Relaxed point defects in YVO4 (I41/a)

Each is one defect in a periodic cell, named by the atoms that it adds and removes. Nearby atoms may have rearranged, and its site needn't be the most stable one. Unless it was free, the lattice is the bulk crystal's, which may come from another functional.

One interstitial C atom (CO48V12Y12, net moment 2 μB), relaxed in r2SCAN with the lattice free:
73
Lattice="2.5808 7.6733 -5.6618 2.5133 7.6089 5.5438 15.206 15.3079 -0.1789" pbc="T T T"
O 10.855 17.914 -3.465
O 14.379 20.27 -3.511
O 4.396 10.299 -3.437
O 5.88 12.792 -3.409
O 9.427 15.286 -3.432
O 16.428 22.9 -3.427
C 17.452 22.581 -2.67
O 3.252 8.055 -2.553
O 13.35 17.791 -2.512
O 6.911 10.201 -2.395
O 8.357 12.78 -2.43
O 11.916 15.279 -2.441
O 1.71 4.713 -2.267
Y 15.083 19.096 -1.711
V 12.642 16.56 -1.552
Y 15.199 24.231 -1.565
V 17.83 26.837 -1.636
Y 5.134 8.938 -1.481
V 7.633 11.509 -1.524
Y 5.133 14.033 -1.515
Y 10.115 14.076 -1.502
V 2.257 5.906 -1.044
O 13.945 15.844 -0.66
O 11.383 17.331 -0.675
O 13.885 20.943 -0.683
O 1.263 2.083 -0.6
O 3.889 5.601 -0.553
O 6.333 7.124 -0.596
O 3.882 10.714 -0.631
O 8.933 10.786 -0.639
O 6.373 12.21 -0.607
O 8.875 15.849 -0.626
O 16.216 22.436 -0.631
O 11.583 12.445 -0.463
O 16.534 19.981 0.21
O 16.457 25.01 0.221
O 19.17 28.511 0.195
O 3.774 8.131 0.347
O 6.35 14.814 0.346
O 8.929 18.381 0.34
O 13.947 18.47 0.289
O 13.91 23.539 0.318
O 6.289 9.644 0.41
O 8.872 13.294 0.374
O 11.335 14.868 0.368
O 11.394 19.835 0.366
V 12.518 13.682 0.913
Y 15.251 16.789 1.021
V 17.7 24.15 1.086
Y 15.136 21.699 1.198
V 2.582 3.859 1.338
Y 5.078 6.386 1.311
V 7.543 8.931 1.35
Y 5.061 11.428 1.349
Y 10.065 11.448 1.294
V 7.587 14.026 1.261
Y 10.149 16.555 1.26
V 12.664 19.12 1.262
O 16.987 22.901 2.049
O 18.455 25.376 1.99
O 11.987 17.765 2.105
O 6.814 12.782 2.163
O 8.328 15.289 2.189
O 13.372 20.398 2.17
O 14.43 17.988 3.13
O 15.961 20.407 3.08
O 4.332 7.6 3.211
O 5.843 10.113 3.176
O 9.339 12.699 3.18
O 10.911 15.288 3.154
V 10.109 14.007 4.02
V 5.054 8.895 4.085
Y 7.596 11.459 4.089
